Relaxed surfaces of CaTiO3 (Pnma)

Miller indices refer to the conventional cell with roughly a = 5.4 Å, b = 7.6 Å, c = 5.4 Å. A slab's termination, or an adsorbate's site, needn't be the most stable one. Unless it was free, the lattice is the bulk crystal's, which may come from another functional.

A (010) slab (8 Ca, 24 O and 8 Ti atoms), relaxed in r2SCAN+rVV10 with the first 14 atoms held:
40
Lattice="5.3465 0 0 0 5.436 0 0 0 28.635" pbc="T T F"
O 3.789 1.138 12.904
O 4.231 3.856 12.904
Ti 0 0 13.213
Ti 2.673 2.718 13.213
O 1.116 1.58 13.522
O 1.558 4.298 13.522
Ca 2.626 0.23 15.113
O 3.088 2.615 15.113
Ca 0.047 2.948 15.113
O 4.932 5.333 15.113
O 1.116 1.58 16.705
O 1.558 4.298 16.705
Ti 0 0 17.014
Ti 2.673 2.718 17.014
O 3.016 2.586 7.5
O 5.004 5.304 7.5
Ca 2.758 0.27 7.706
Ca 5.261 2.988 7.706
O 1.079 1.611 9.124
O 1.594 4.329 9.124
Ti 0.003 0.055 9.36
Ti 2.671 2.773 9.36
O 3.754 1.085 9.672
O 4.266 3.803 9.672
O 0.397 0.098 11.313
Ca 5.313 2.491 11.347
O 2.276 2.816 11.313
Ca 2.706 5.209 11.347
O 3.793 1.144 17.348
O 4.227 3.862 17.348
O 0.435 0.086 18.927
O 2.238 2.804 18.927
Ca 5.249 2.521 19.052
Ca 2.771 5.239 19.052
O 3.869 1.284 20.556
O 4.151 4.002 20.556
Ti 2.571 2.625 20.735
Ti 0.102 5.343 20.735
O 1.154 1.562 21.094
O 1.519 4.28 21.094

A (010) slab (8 Ca, 24 O and 8 Ti atoms), relaxed in r2SCAN+rVV10:
40
Lattice="5.3465 0 0 0 5.436 0 0 0 30.2268" pbc="T T F"
O 4.895 5.345 7.415
Ca 2.718 0.197 7.739
O 1.299 1.518 8.93
O 1.605 4.257 9.016
Ti 5.334 5.348 9.104
O 3.84 1.225 9.576
Ti 2.578 2.706 9.578
O 4.129 3.937 9.693
Ca 5.217 2.481 11.222
O 0.44 0.126 11.286
O 2.173 2.791 11.307
Ca 2.754 5.243 11.28
O 4.209 3.872 12.85
O 3.812 1.172 12.851
Ti 0.042 0.012 13.076
Ti 2.706 2.727 13.323
O 1.55 4.283 13.522
O 1.146 1.554 13.553
Ca 2.603 0.231 15.121
O 3.12 2.613 15.111
Ca 0.071 2.949 15.106
O 4.9 5.331 15.115
O 1.123 1.565 16.704
O 1.527 4.272 16.673
Ti 5.314 0.009 16.904
Ti 2.632 2.73 17.151
O 3.81 1.154 17.377
O 4.208 3.89 17.376
O 0.501 0.073 18.92
Ca 5.265 2.525 18.946
O 2.233 2.844 18.941
Ca 2.802 5.199 19.005
O 3.89 1.219 20.534
Ti 0.096 5.424 20.649
O 4.18 3.943 20.65
Ti 2.686 2.63 21.123
O 1.069 1.539 21.211
O 1.374 4.236 21.297
Ca 5.302 2.915 22.487
O 3.124 2.627 22.812

A (010) slab (12 Ca, 36 O and 12 Ti atoms), relaxed in r2SCAN+rVV10 with the first 26 atoms held:
60
Lattice="5.3465 0 0 0 5.436 0 0 0 36.2383" pbc="T T F"
O 1.116 1.58 13.522
O 1.558 4.298 13.522
Ca 2.626 0.23 15.113
O 3.088 2.615 15.113
Ca 0.047 2.948 15.113
O 4.932 5.333 15.113
O 1.116 1.58 16.705
O 1.558 4.298 16.705
Ti 0 0 17.014
Ti 2.673 2.718 17.014
O 3.789 1.138 17.323
O 4.231 3.856 17.323
O 0.415 0.103 18.915
Ca 5.3 2.488 18.915
O 2.259 2.821 18.915
Ca 2.72 5.206 18.915
O 3.789 1.138 20.507
O 4.231 3.856 20.507
Ti 0 0 20.816
Ti 2.673 2.718 20.816
O 1.116 1.58 21.125
O 1.558 4.298 21.125
Ca 2.626 0.23 22.717
O 3.088 2.615 22.717
Ca 0.047 2.948 22.717
O 4.932 5.333 22.717
O 3.016 2.585 7.498
O 5.003 5.303 7.498
Ca 2.758 0.27 7.705
Ca 5.262 2.988 7.705
O 1.08 1.61 9.121
O 1.594 4.328 9.121
Ti 0.002 0.056 9.358
Ti 2.671 2.774 9.358
O 3.754 1.084 9.671
O 4.266 3.802 9.671
O 0.396 0.097 11.311
Ca 5.313 2.49 11.349
O 2.277 2.815 11.311
Ca 2.706 5.208 11.349
O 3.79 1.139 12.91
O 4.23 3.857 12.91
Ti 2.672 2.707 13.208
Ti 0.001 5.426 13.208
O 1.128 1.541 24.28
O 1.545 4.259 24.28
Ti 5.332 0.072 24.596
Ti 2.688 2.79 24.596
O 3.796 1.121 24.938
O 4.224 3.839 24.938
O 0.434 0.078 26.517
O 2.239 2.796 26.517
Ca 5.254 2.545 26.661
Ca 2.765 5.263 26.661
O 3.88 1.291 28.153
O 4.14 4.009 28.153
Ti 2.574 2.633 28.325
Ti 0.099 5.351 28.325
O 1.164 1.554 28.683
O 1.509 4.272 28.683
